Relaxed structures from a DFT study of these cases:
- the reaction MoCl5 → MoCl4* + Cl* at a full inhibitor layer of 3-hexyne (bound by hexyne → C6H9* + ½ H2; 3.4 per nm²) on bare W(110)
- MoCl5 adsorbed on a full inhibitor layer of 3-hexyne (bound by hexyne → C6H9* + ½ H2; 3.4 per nm²), less one molecule per cell, on bare W(110)
- MoCl5 adsorbed on a full inhibitor layer of 3-hexyne (bound by hexyne → C6H9* + ½ H2; 3.4 per nm²) on bare W(110)

They can include metastable forms and reference structures, such as a clean host or a free molecule. Learned potentials proposed many of the starting structures, and made any amorphous part.

A slab (C30Cl5H45MoW84, net moment 1.8 μB), relaxed in r2SCAN+rVV10 with the first 42 atoms held:
165
Lattice="12.9382 0 0 -5.9863 11.47 0 0 0 27.5" pbc="T T F"
W 3.862 0.273 6
W 11.586 0.819 6
W 6.373 1.365 6
W 1.159 1.912 6
W 8.883 2.458 6
W 3.669 3.004 6
W -1.545 3.55 6
W 6.179 4.096 6
W 0.965 4.643 6
W 8.69 5.189 6
W 3.476 5.735 6
W -1.738 6.281 6
W 5.986 6.827 6
W 0.772 7.374 6
W 8.497 7.92 6
W 3.283 8.466 6
W -1.931 9.012 6
W 5.793 9.558 6
W 0.579 10.104 6
W -4.635 10.651 6
W 3.09 11.197 6
W 0 0 8.235
W 7.724 0.546 8.235
W 2.51 1.092 8.235
W 10.235 1.639 8.235
W 5.021 2.185 8.235
W -0.193 2.731 8.235
W 7.531 3.277 8.235
W 2.317 3.823 8.235
W 10.042 4.37 8.235
W 4.828 4.916 8.235
W -0.386 5.462 8.235
W 7.338 6.008 8.235
W 2.124 6.554 8.235
W -3.09 7.101 8.235
W 4.635 7.647 8.235
W -0.579 8.193 8.235
W 7.145 8.739 8.235
W 1.931 9.285 8.235
W -3.283 9.832 8.235
W 4.441 10.378 8.235
W -0.772 10.924 8.235
W -4.634 10.643 10.435
W 3.848 0.291 10.476
W 11.562 0.804 10.498
W 6.364 1.36 10.469
W 1.153 1.918 10.484
W 8.881 2.437 10.462
W 3.67 3.025 10.451
W -1.542 3.556 10.475
W 6.174 4.084 10.484
W 0.971 4.653 10.49
W 8.689 5.175 10.468
W 3.476 5.739 10.462
W -1.736 6.296 10.454
W 5.993 6.822 10.486
W 0.776 7.373 10.466
W 8.517 7.915 10.451
W 3.306 8.472 10.511
W -1.926 9.026 10.488
W 5.812 9.56 10.462
W 0.578 10.097 10.479
W 3.074 11.189 10.481
W 2.518 1.098 12.618
W 10.034 4.375 12.597
W -3.099 7.073 12.643
W 7.128 8.735 12.628
W 0.052 0.037 12.683
W 7.726 0.532 12.662
W 10.195 1.68 12.664
W 4.977 2.181 12.72
W -0.205 2.739 12.684
W 7.536 3.279 12.66
W 2.336 3.827 12.671
W 4.841 4.939 12.664
W -0.42 5.454 12.664
W 7.358 5.997 12.658
W 2.162 6.589 12.724
W 4.663 7.655 12.692
W -0.58 8.185 12.664
W 1.879 9.279 12.737
W -3.306 9.842 12.651
W -0.766 10.976 12.741
W 4.46 10.383 12.757
C -1.58 9.546 14.107
C 9.376 0.415 14.236
C 5.816 3.526 14.164
C 0.602 4.023 14.186
C 6.619 4.696 14.237
C 1.24 5.287 14.153
C -2.362 8.368 14.186
C 6.255 10.149 14.152
C 2.867 10.557 14.227
C 5.53 8.928 14.253
C 5.129 2.526 14.948
C 6.825 11.233 14.914
C 1.806 6.324 14.977
H 2.827 8.614 15.03
C -0.864 10.465 14.954
C 2.341 9.58 15.1
H -0.286 2.336 15.152
H 3.332 3.656 15.242
H 0.11 10.072 15.188
H -4.164 10.39 15.248
H 10.507 1.931 15.255
H 1.082 7.088 15.252
H 12.077 0.397 15.4
H 5.777 1.788 15.408
C 0.174 3.3 15.444
H -3.303 6.836 15.37
C 9.75 1.164 15.503
H 8.098 2.552 15.487
H 7.355 6.288 15.467
H 4.983 7.265 15.476
C -2.733 7.763 15.531
H 8.217 4.785 15.622
C 7.208 5.206 15.551
C 5.298 8.306 15.616
H 1.651 0.618 15.72
H -1.632 4.454 15.729
H 3.705 5.597 15.723
C -4.841 11.119 15.702
H 3.582 0.222 15.816
C 3.915 2.894 15.763
H 3.26 2.041 15.93
H -0.837 6.809 15.869
H 1.067 3.013 16.006
H 7.431 8.157 16.004
H -3.415 8.451 16.042
C 2.776 6.032 16.091
H 4.46 8.817 16.101
C -1.539 11.12 16.123
H 10.235 0.479 16.206
C 8.593 1.874 16.189
C -0.788 4.08 16.321
C -1.524 7.468 16.4
C 6.507 8.376 16.541
C 1.798 9.837 16.479
H 7.849 1.169 16.557
H 3.022 6.946 16.634
H 1.245 10.768 16.576
H 5.123 0.317 16.66
H -0.992 8.386 16.652
H -4.996 10.832 16.748
H 4.177 3.292 16.751
H -0.283 4.935 16.772
C 6.452 4.885 16.832
H 2.349 5.331 16.819
H 5.447 5.306 16.833
H 1.159 9.021 16.823
H -1.887 10.375 16.849
H 8.964 2.446 17.042
H 6.373 3.808 16.976
H 6.599 9.362 16.983
H -1.169 3.457 17.132
H 2.64 9.899 17.18
H -1.822 6.977 17.328
H 6.401 7.671 17.366
H 6.991 5.297 17.686
Cl 4.884 10.807 18.449
Cl 1.058 1.906 18.503
Cl 10.89 2.429 19.405
Cl -4.996 10.258 19.427
Mo 12.425 0.62 19.537
Cl 12.403 0.621 21.763

A slab (C30H45W84), relaxed in r2SCAN+rVV10 with the first 42 atoms held:
159
Lattice="12.9382 0 0 -5.9863 11.47 0 0 0 25" pbc="T T F"
W 3.862 0.273 6
W 11.586 0.819 6
W 6.373 1.365 6
W 1.159 1.912 6
W 8.883 2.458 6
W 3.669 3.004 6
W -1.545 3.55 6
W 6.179 4.096 6
W 0.965 4.643 6
W 8.69 5.189 6
W 3.476 5.735 6
W -1.738 6.281 6
W 5.986 6.827 6
W 0.772 7.374 6
W 8.497 7.92 6
W 3.283 8.466 6
W -1.931 9.012 6
W 5.793 9.558 6
W 0.579 10.104 6
W -4.635 10.651 6
W 3.09 11.197 6
W 0 0 8.235
W 7.724 0.546 8.235
W 2.51 1.092 8.235
W 10.235 1.639 8.235
W 5.021 2.185 8.235
W -0.193 2.731 8.235
W 7.531 3.277 8.235
W 2.317 3.823 8.235
W 10.042 4.37 8.235
W 4.828 4.916 8.235
W -0.386 5.462 8.235
W 7.338 6.008 8.235
W 2.124 6.554 8.235
W -3.09 7.101 8.235
W 4.635 7.647 8.235
W -0.579 8.193 8.235
W 7.145 8.739 8.235
W 1.931 9.285 8.235
W -3.283 9.832 8.235
W 4.441 10.378 8.235
W -0.772 10.924 8.235
W 6.378 1.345 10.442
W 3.462 5.74 10.446
W -1.75 6.295 10.441
W 8.515 7.919 10.441
W 3.859 0.287 10.489
W 11.566 0.805 10.499
W 1.158 1.918 10.514
W 8.883 2.443 10.478
W 3.668 2.998 10.48
W -1.545 3.554 10.471
W 6.171 4.07 10.474
W 0.967 4.645 10.482
W 8.682 5.174 10.468
W 5.989 6.828 10.462
W 0.774 7.374 10.457
W 3.3 8.478 10.508
W -1.931 9.026 10.484
W 5.811 9.567 10.459
W 0.581 10.095 10.477
W -4.63 10.663 10.464
W 3.073 11.187 10.487
W 9.997 4.363 12.598
W 4.795 4.979 12.632
W -0.413 5.457 12.617
W 7.331 6.033 12.601
W -3.132 7.077 12.641
W -0.607 8.167 12.644
W 7.137 8.713 12.612
W 0.065 0.033 12.739
W 7.744 0.539 12.67
W 2.525 1.081 12.73
W 10.223 1.674 12.676
W 5.062 2.148 12.674
W -0.21 2.747 12.693
W 7.496 3.299 12.682
W 2.321 3.865 12.711
W 2.15 6.579 12.735
W 4.649 7.639 12.675
W 1.88 9.257 12.745
W -3.284 9.84 12.653
W -0.751 10.932 12.744
W 4.482 10.375 12.759
C 1.184 5.258 14.145
C -1.578 9.506 14.121
C 6.206 10.103 14.147
C 9.443 0.373 14.238
C 4.384 3.535 14.159
C 5.853 3.799 14.167
C -2.374 8.336 14.187
C 5.564 8.836 14.243
C 2.829 10.561 14.196
C 0.345 4.093 14.293
H 1.92 1.237 14.743
C 3.962 2.257 14.694
C 1.812 6.255 14.979
C -0.833 10.419 14.95
C 6.895 11.053 14.982
H 3 8.656 15.1
C 2.358 9.527 15.067
H 0.147 10.016 15.118
H 4.733 1.735 15.247
C 2.603 1.987 15.251
H 2.022 2.898 15.305
H -3.327 6.765 15.3
H 1.164 7.077 15.273
H -4.018 10.344 15.26
H 10.701 1.685 15.378
H 12.225 0.277 15.491
H -1.413 3.883 15.455
C 6.472 4.211 15.516
H 7.564 4.181 15.456
H 4.784 7.281 15.495
C -2.749 7.681 15.507
C 9.888 0.969 15.566
H 6.227 5.276 15.631
C 5.49 8.113 15.587
H 8.346 2.446 15.669
C -0.344 3.964 15.677
H 3.586 5.238 15.711
H 6.47 7.636 15.722
H -0.842 6.737 15.753
C -4.913 10.555 15.85
H -3.429 8.344 16.05
H -2.427 11.387 16.039
C 2.747 5.829 16.085
H 10.315 0.171 16.182
H 0.066 1.878 16.173
H -0.207 4.919 16.192
C -1.424 11.014 16.197
H 2.692 1.571 16.257
C 8.784 1.689 16.316
C -1.535 7.331 16.348
H 7.769 9.626 16.369
C 1.729 9.766 16.425
H 1.173 10.696 16.499
H 5.176 0.354 16.6
H 7.992 1.005 16.616
H 3.142 6.698 16.617
H 4.299 9.59 16.624
H -4.649 11.287 16.617
H 6.198 2.403 16.699
C 0.015 2.85 16.659
H -1.008 8.23 16.67
H 1.063 8.949 16.714
C 5.99 3.471 16.758
H 2.219 5.218 16.83
C 5.149 8.946 16.818
H 4.917 3.603 16.906
H -1.489 10.255 16.989
H 5.977 9.58 17.128
H 9.174 2.178 17.212
H 0.964 3.031 17.164
H -1.815 6.757 17.234
H 2.513 9.81 17.191
H -0.758 2.8 17.43
H 6.506 3.861 17.639
H 4.895 8.292 17.656

A slab (C30Cl5H45MoW84, net moment 0.5 μB), relaxed in r2SCAN+rVV10 with the first 42 atoms held:
165
Lattice="12.9382 0 0 -5.9863 11.47 0 0 0 27.5" pbc="T T F"
W 3.862 0.273 6
W 11.586 0.819 6
W 6.373 1.365 6
W 1.159 1.912 6
W 8.883 2.458 6
W 3.669 3.004 6
W -1.545 3.55 6
W 6.179 4.096 6
W 0.965 4.643 6
W 8.69 5.189 6
W 3.476 5.735 6
W -1.738 6.281 6
W 5.986 6.827 6
W 0.772 7.374 6
W 8.497 7.92 6
W 3.283 8.466 6
W -1.931 9.012 6
W 5.793 9.558 6
W 0.579 10.104 6
W -4.635 10.651 6
W 3.09 11.197 6
W 0 0 8.235
W 7.724 0.546 8.235
W 2.51 1.092 8.235
W 10.235 1.639 8.235
W 5.021 2.185 8.235
W -0.193 2.731 8.235
W 7.531 3.277 8.235
W 2.317 3.823 8.235
W 10.042 4.37 8.235
W 4.828 4.916 8.235
W -0.386 5.462 8.235
W 7.338 6.008 8.235
W 2.124 6.554 8.235
W -3.09 7.101 8.235
W 4.635 7.647 8.235
W -0.579 8.193 8.235
W 7.145 8.739 8.235
W 1.931 9.285 8.235
W -3.283 9.832 8.235
W 4.441 10.378 8.235
W -0.772 10.924 8.235
W 6.364 1.354 10.443
W 8.875 2.439 10.446
W -1.533 3.543 10.448
W 0.968 4.66 10.437
W 0.767 7.369 10.441
W 0.574 10.095 10.447
W 3.855 0.284 10.466
W 11.568 0.805 10.53
W 1.167 1.904 10.511
W 3.682 3.015 10.492
W 6.176 4.095 10.455
W 8.674 5.177 10.475
W 3.464 5.731 10.465
W -1.758 6.295 10.462
W 5.985 6.813 10.491
W 8.504 7.9 10.465
W 3.306 8.469 10.495
W -1.943 9.018 10.48
W 5.816 9.565 10.486
W -4.635 10.656 10.477
W 3.081 11.188 10.487
W 7.754 0.482 12.643
W 4.961 2.189 12.643
W -0.121 2.828 12.622
W 7.499 3.217 12.624
W 10.015 4.307 12.582
W -0.356 5.475 12.623
W -0.6 8.212 12.636
W 7.133 8.706 12.606
W 2.532 1.069 12.736
W 10.171 1.604 12.723
W 2.281 3.891 12.714
W 2.144 6.575 12.696
W -3.056 7.187 12.73
W 4.647 7.622 12.68
W 1.878 9.241 12.686
W -3.271 9.835 12.665
W -0.768 10.976 12.653
W 4.844 4.952 12.765
W 7.364 5.941 12.751
W 4.441 10.326 12.791
W -5.914 11.443 12.825
C -1.393 9.585 14.15
C 3.835 3.572 14.22
C 1.155 5.377 14.208
C 6.172 10.033 14.179
C 2.738 10.485 14.21
C -2.25 8.472 14.35
C 5.501 8.785 14.281
C 9.309 0.298 14.361
Cl 11.882 1.61 14.361
C 0.534 4.111 14.356
C 3.741 2.116 14.538
H 1.86 0.82 14.629
Cl -2.232 5.57 14.567
Mo 8.696 4.185 14.732
C 4.715 4.517 14.772
Cl 7.059 2.405 14.939
H 0.315 10.478 14.933
C -0.75 10.612 14.911
C 1.738 6.433 14.958
H 1.115 7.315 14.96
H 3.013 8.565 14.96
C 2.276 9.353 14.961
H 4.607 1.707 15.06
C 7.052 10.739 15.063
C 2.482 1.618 15.181
Cl 7.633 6.251 15.175
H 1.802 2.434 15.347
H 8.199 8.955 15.357
H -3.825 10.425 15.539
H 12.611 0.011 15.726
H 9.811 1.862 15.743
H -1.094 3.746 15.699
H 4.922 7.289 15.682
C 5.439 8.245 15.703
C -4.798 9.973 15.733
C 9.633 0.788 15.784
C -0.003 3.725 15.76
C -2.502 8.124 15.834
H -3.398 7.518 15.914
H 10.6 0.35 16.049
H 0.217 2.679 15.957
H -0.581 7.087 15.977
H 6.461 7.998 15.983
H 2.684 1.117 16.124
H 6.284 4.437 16.187
C 5.2 4.557 16.181
C 2.558 6.291 16.196
H 3.387 6.989 16.219
H 0.632 8.651 16.188
C -1.229 11.101 16.248
H 2.941 5.286 16.308
H -2.727 9.056 16.342
C 1.495 9.301 16.258
H -2.305 11.188 16.329
H 5.207 0.588 16.524
H 5.071 5.579 16.544
H 4.004 9.675 16.508
C -1.381 7.443 16.625
H 1.146 10.259 16.61
H 7.659 0.685 16.74
C 4.907 9.156 16.802
H -4.933 9.935 16.821
C 8.712 0.559 16.98
H 5.005 2.571 17.045
C 0.372 4.454 17.038
H 0.214 5.523 16.985
H 2.137 8.889 17.042
H -0.922 10.39 17.024
H 3.512 3.502 17.107
Cl 9.29 3.943 17.098
H 1.955 6.517 17.079
H 5.645 9.905 17.087
C 4.599 3.573 17.182
H -1.772 6.579 17.165
H 1.401 4.266 17.337
H -0.941 8.12 17.359
H 2.865 11.054 17.438
H 8.962 1.318 17.722
H 4.685 8.563 17.694
H -0.281 4.067 17.824
H 4.848 3.886 18.197

A slab (C30Cl5H45MoW84, net moment 0.4 μB), relaxed in r2SCAN+rVV10 with the first 42 atoms held:
165
Lattice="12.9382 0 0 -5.9863 11.47 0 0 0 27.5" pbc="T T F"
W 3.862 0.273 6
W 11.586 0.819 6
W 6.373 1.365 6
W 1.159 1.912 6
W 8.883 2.458 6
W 3.669 3.004 6
W -1.545 3.55 6
W 6.179 4.096 6
W 0.965 4.643 6
W 8.69 5.189 6
W 3.476 5.735 6
W -1.738 6.281 6
W 5.986 6.827 6
W 0.772 7.374 6
W 8.497 7.92 6
W 3.283 8.466 6
W -1.931 9.012 6
W 5.793 9.558 6
W 0.579 10.104 6
W -4.635 10.651 6
W 3.09 11.197 6
W 0 0 8.235
W 7.724 0.546 8.235
W 2.51 1.092 8.235
W 10.235 1.639 8.235
W 5.021 2.185 8.235
W -0.193 2.731 8.235
W 7.531 3.277 8.235
W 2.317 3.823 8.235
W 10.042 4.37 8.235
W 4.828 4.916 8.235
W -0.386 5.462 8.235
W 7.338 6.008 8.235
W 2.124 6.554 8.235
W -3.09 7.101 8.235
W 4.635 7.647 8.235
W -0.579 8.193 8.235
W 7.145 8.739 8.235
W 1.931 9.285 8.235
W -3.283 9.832 8.235
W 4.441 10.378 8.235
W -0.772 10.924 8.235
W 6.365 1.355 10.443
W 0.963 4.658 10.433
W 0.77 7.371 10.439
W 0.577 10.096 10.446
W 3.855 0.283 10.466
W 11.569 0.805 10.543
W 1.163 1.903 10.512
W 8.879 2.438 10.452
W 3.68 3.013 10.489
W -1.536 3.543 10.451
W 6.177 4.093 10.452
W 8.674 5.176 10.476
W 3.462 5.731 10.463
W -1.762 6.298 10.458
W 5.985 6.813 10.486
W 8.502 7.904 10.465
W 3.305 8.475 10.489
W -1.943 9.02 10.479
W 5.815 9.567 10.49
W -4.639 10.657 10.485
W 3.085 11.193 10.49
W 7.763 0.487 12.639
W 4.956 2.19 12.643
W -0.127 2.822 12.63
W 7.494 3.217 12.63
W 10.006 4.308 12.585
W -0.359 5.474 12.6
W -0.596 8.218 12.633
W 7.135 8.708 12.611
W 2.531 1.062 12.732
W 10.183 1.611 12.747
W 2.278 3.883 12.7
W 7.356 5.938 12.744
W 2.162 6.579 12.681
W -3.051 7.194 12.732
W 4.645 7.62 12.658
W 1.88 9.244 12.689
W -3.273 9.833 12.675
W -0.764 10.981 12.653
W 4.841 4.948 12.754
W 4.438 10.335 12.796
W -5.929 11.446 12.855
C 1.158 5.385 14.148
C 3.81 3.584 14.223
C -1.372 9.584 14.151
C 6.193 9.982 14.203
C 2.747 10.488 14.226
C 0.504 4.129 14.327
C 5.443 8.781 14.267
C 9.29 0.315 14.373
Cl 11.903 1.666 14.438
C -2.235 8.474 14.356
C 3.732 2.13 14.544
Cl -2.265 5.602 14.547
H 2.011 0.649 14.62
Mo 8.656 4.249 14.73
C 4.678 4.547 14.762
H 2.959 8.553 14.946
C -0.753 10.622 14.915
Cl 7.025 2.483 14.961
C 1.717 6.379 14.987
H 1.174 7.313 14.957
C 2.258 9.369 14.973
H 0.314 10.509 14.961
C 2.468 1.584 15.127
H 4.592 1.732 15.082
Cl 7.667 6.364 15.148
C 7 10.731 15.115
H 1.688 2.322 15.154
H -3.918 10.034 15.241
H 4.333 7.469 15.52
C 5.158 8.175 15.634
H 9.744 1.908 15.737
H -1.134 3.721 15.694
C 9.585 0.832 15.792
C -0.088 4.016 15.769
C -2.474 8.129 15.845
C -4.828 10.044 15.843
H 6.478 11.427 15.76
H -3.385 7.549 15.933
H 6.005 7.545 15.895
H -0.55 7.083 15.979
H 10.556 0.421 16.083
H 2.626 1.183 16.127
H -0.115 5.038 16.14
H 7.882 8.999 16.067
C 5.159 4.649 16.166
H 6.249 4.673 16.17
H 0.678 8.604 16.235
C -1.292 11.109 16.23
C 2.301 6.062 16.327
C 1.505 9.301 16.285
H -2.373 11.158 16.259
H 2.723 5.063 16.353
H -2.672 9.066 16.356
H 5.1 0.612 16.518
H 4.891 5.652 16.511
C -1.357 7.421 16.628
H 4.167 9.877 16.557
H 1.11 10.24 16.64
H 7.59 0.666 16.689
H 0.376 2.096 16.747
H 3.056 6.775 16.657
C 4.906 9.121 16.8
H -4.604 10.55 16.787
C 0.496 3.169 16.901
C 8.639 0.597 16.967
H -0.99 10.412 17.023
H 5.229 2.67 17.06
H 1.549 3.37 17.094
H 3.626 3.399 17.116
Cl 9.241 4.012 17.099
H 1.506 6.099 17.085
H -1.752 6.543 17.145
H 2.184 8.929 17.06
H 5.819 9.625 17.114
C 4.693 3.611 17.184
H -0.925 8.082 17.381
H 2.82 11.111 17.455
H 8.831 1.387 17.695
H 4.54 8.551 17.658
H -0.062 3.427 17.804
H 4.902 3.969 18.194

A slab (C24Cl5H36MoW84, net moment 2.9 μB), relaxed in r2SCAN+rVV10 with the first 42 atoms held:
150
Lattice="12.9382 0 0 -5.9863 11.47 0 0 0 25" pbc="T T F"
W 3.862 0.273 6
W 11.586 0.819 6
W 6.373 1.365 6
W 1.159 1.912 6
W 8.883 2.458 6
W 3.669 3.004 6
W -1.545 3.55 6
W 6.179 4.096 6
W 0.965 4.643 6
W 8.69 5.189 6
W 3.476 5.735 6
W -1.738 6.281 6
W 5.986 6.827 6
W 0.772 7.374 6
W 8.497 7.92 6
W 3.283 8.466 6
W -1.931 9.012 6
W 5.793 9.558 6
W 0.579 10.104 6
W -4.635 10.651 6
W 3.09 11.197 6
W 0 0 8.235
W 7.724 0.546 8.235
W 2.51 1.092 8.235
W 10.235 1.639 8.235
W 5.021 2.185 8.235
W -0.193 2.731 8.235
W 7.531 3.277 8.235
W 2.317 3.823 8.235
W 10.042 4.37 8.235
W 4.828 4.916 8.235
W -0.386 5.462 8.235
W 7.338 6.008 8.235
W 2.124 6.554 8.235
W -3.09 7.101 8.235
W 4.635 7.647 8.235
W -0.579 8.193 8.235
W 7.145 8.739 8.235
W 1.931 9.285 8.235
W -3.283 9.832 8.235
W 4.441 10.378 8.235
W -0.772 10.924 8.235
W 6.363 1.367 10.447
W 3.673 3.023 10.441
W -1.744 6.285 10.449
W 8.507 7.914 10.448
W 3.863 0.287 10.479
W 11.563 0.799 10.488
W 1.158 1.913 10.492
W 8.882 2.436 10.457
W -1.538 3.557 10.476
W 6.174 4.091 10.488
W 0.973 4.655 10.496
W 8.688 5.179 10.474
W 3.479 5.737 10.464
W 5.994 6.826 10.501
W 0.769 7.373 10.494
W 3.309 8.468 10.509
W -1.931 9.016 10.471
W 5.81 9.561 10.473
W 0.574 10.111 10.455
W -4.633 10.637 10.455
W 3.075 11.185 10.472
W 7.69 0.512 12.629
W 2.511 1.118 12.614
W 10.01 4.349 12.603
W -3.088 7.057 12.605
W -0.552 8.221 12.608
W -3.307 9.817 12.616
W 0.032 0.056 12.709
W 10.194 1.673 12.653
W 4.995 2.161 12.694
W -0.229 2.748 12.682
W 7.538 3.265 12.653
W 2.326 3.815 12.667
W 4.846 4.923 12.676
W -0.428 5.451 12.708
W 7.369 5.994 12.683
W 4.675 7.662 12.706
W 7.153 8.769 12.65
W 1.879 9.258 12.747
W -0.776 10.936 12.66
W 2.193 6.565 12.753
W 4.438 10.382 12.759
C 1.292 5.217 14.141
C 9.366 0.421 14.227
C 5.812 3.48 14.168
C 0.59 3.983 14.219
C 6.617 4.656 14.226
C 6.189 10.198 14.171
C 2.716 10.634 14.17
C 5.53 8.944 14.268
Cl -1.491 7.089 14.65
Cl -2.162 10.54 14.77
C 5.192 2.406 14.93
C 6.734 11.291 14.942
C 1.835 6.258 14.983
C 2.111 9.589 14.961
H 11.963 0.514 15.285
H 3.242 3.246 15.324
H 7.585 6.24 15.326
H 1.093 6.981 15.315
H 2.789 8.814 15.3
H 5.897 1.698 15.358
H 10.415 1.898 15.392
H -0.163 2.332 15.353
C 0.212 3.344 15.548
C 7.262 5.199 15.498
H 4.671 7.425 15.506
C 9.679 1.097 15.556
H 7.975 2.417 15.567
H 8.203 4.655 15.635
C 5.368 8.263 15.617
H 0.383 10.704 15.632
H 3.677 5.385 15.696
C 3.99 2.617 15.815
H -1.738 4.26 15.765
H 6.34 7.809 15.836
H -4.535 10.203 15.752
H 1.581 0.487 15.944
C -5.097 11.111 15.944
C 1.043 9.903 15.967
H 3.53 1.655 16.053
H 1.127 3.201 16.134
C 2.797 5.9 16.083
H 0.482 8.958 16.136
H 10.156 0.366 16.218
C 8.463 1.706 16.237
C -0.817 4.131 16.344
H 7.733 0.947 16.516
H -0.449 5.12 16.614
H 3.115 6.79 16.629
Mo -1.596 8.832 16.632
H 5.482 5.612 16.688
H 4.034 9.655 16.651
H 4.253 3.093 16.768
C 6.444 5.111 16.778
H 2.321 5.242 16.821
C 4.975 9.129 16.809
Cl -3.746 8.005 16.931
H 6.259 4.067 17.038
H 5.748 9.864 17.023
H 1.445 10.169 16.951
H -5.496 11.031 16.961
H 8.762 2.239 17.142
H -1.067 3.605 17.269
H 6.997 5.576 17.595
H 4.864 8.5 17.695
Cl -0.478 7.36 18.042
Cl -1.609 10.681 18.025

A slab (C24Cl5H36MoW84, net moment 2.9 μB), relaxed in r2SCAN+rVV10 with the first 42 atoms held:
150
Lattice="12.9382 0 0 -5.9863 11.47 0 0 0 25" pbc="T T F"
W 3.862 0.273 6
W 11.586 0.819 6
W 6.373 1.365 6
W 1.159 1.912 6
W 8.883 2.458 6
W 3.669 3.004 6
W -1.545 3.55 6
W 6.179 4.096 6
W 0.965 4.643 6
W 8.69 5.189 6
W 3.476 5.735 6
W -1.738 6.281 6
W 5.986 6.827 6
W 0.772 7.374 6
W 8.497 7.92 6
W 3.283 8.466 6
W -1.931 9.012 6
W 5.793 9.558 6
W 0.579 10.104 6
W -4.635 10.651 6
W 3.09 11.197 6
W 0 0 8.235
W 7.724 0.546 8.235
W 2.51 1.092 8.235
W 10.235 1.639 8.235
W 5.021 2.185 8.235
W -0.193 2.731 8.235
W 7.531 3.277 8.235
W 2.317 3.823 8.235
W 10.042 4.37 8.235
W 4.828 4.916 8.235
W -0.386 5.462 8.235
W 7.338 6.008 8.235
W 2.124 6.554 8.235
W -3.09 7.101 8.235
W 4.635 7.647 8.235
W -0.579 8.193 8.235
W 7.145 8.739 8.235
W 1.931 9.285 8.235
W -3.283 9.832 8.235
W 4.441 10.378 8.235
W -0.772 10.924 8.235
W 6.367 1.379 10.438
W 3.674 3.02 10.444
W -1.736 6.28 10.45
W 3.86 0.285 10.469
W 11.562 0.8 10.488
W 1.16 1.912 10.484
W 8.886 2.436 10.453
W -1.534 3.557 10.477
W 6.172 4.091 10.486
W 0.977 4.652 10.49
W 8.69 5.176 10.473
W 3.478 5.736 10.465
W 5.992 6.832 10.508
W 0.767 7.369 10.498
W 8.508 7.905 10.47
W 3.306 8.467 10.51
W -1.937 9.005 10.476
W 5.798 9.565 10.465
W 0.565 10.111 10.459
W -4.637 10.629 10.469
W 3.072 11.186 10.469
W 7.708 0.525 12.608
W 2.51 1.077 12.639
W 10.002 4.343 12.604
W -3.105 7.011 12.617
W -0.561 8.239 12.647
W -3.247 9.892 12.609
W -0.778 10.889 12.622
W 0.028 0.067 12.706
W 10.201 1.667 12.65
W 4.995 2.132 12.691
W -0.223 2.745 12.68
W 7.537 3.26 12.652
W 2.322 3.803 12.655
W 4.835 4.913 12.677
W -0.428 5.45 12.711
W 7.335 5.951 12.687
W 2.199 6.557 12.746
W 4.667 7.658 12.723
W 7.095 8.754 12.681
W 1.871 9.258 12.747
W 4.446 10.369 12.781
C 1.309 5.204 14.134
C 9.363 0.41 14.219
C 5.787 3.46 14.169
C 0.595 3.977 14.221
C 6.593 4.632 14.237
C 6.187 10.207 14.176
C 2.664 10.65 14.164
C 5.504 8.957 14.304
Cl -4.035 8.509 14.499
Cl -1.267 6.994 14.703
C 5.198 2.362 14.924
C 6.782 11.29 14.939
C 1.89 6.223 14.974
C 1.967 9.655 14.954
H 12.009 0.486 15.332
H 10.419 1.908 15.345
H 3.229 3.154 15.314
H 1.183 6.967 15.332
H 5.929 1.689 15.365
H -0.184 2.347 15.363
H 7.507 6.225 15.372
H 2.574 8.893 15.432
H -4.039 10.992 15.416
H 0.301 10.983 15.362
C 9.696 1.099 15.535
C 7.224 5.171 15.52
H 7.967 2.385 15.581
C 0.231 3.344 15.557
H 8.181 4.653 15.646
H 3.738 5.316 15.624
H 4.688 7.463 15.594
H -0.003 9.28 15.647
C 5.36 8.32 15.677
C 3.973 2.513 15.792
C 0.766 10.075 15.761
H -1.682 4.318 15.858
H 6.341 7.899 15.925
C -4.997 11.16 15.907
H 3.518 1.533 15.964
C 2.867 5.822 16.045
H 1.159 3.165 16.113
H 10.2 0.381 16.189
C 8.492 1.696 16.246
C -0.748 4.144 16.403
H 1.085 0.619 16.472
H 7.791 0.924 16.563
H 3.198 6.692 16.615
H -5.133 10.352 16.636
H -0.336 5.113 16.687
H 5.459 5.558 16.739
H 3.949 9.674 16.65
H 4.205 2.944 16.774
C 6.411 5.035 16.799
H 2.402 5.14 16.768
Mo -1.586 8.479 16.837
C 4.925 9.223 16.826
H 0.979 10.215 16.825
H 6.209 3.983 17.01
H 5.646 10.024 16.99
H 8.81 2.251 17.132
H -0.986 3.601 17.32
Cl -3.383 7.227 17.541
H 6.977 5.45 17.634
H 4.863 8.639 17.746
Cl -2.033 10.529 17.76
Cl 0.165 7.538 17.977
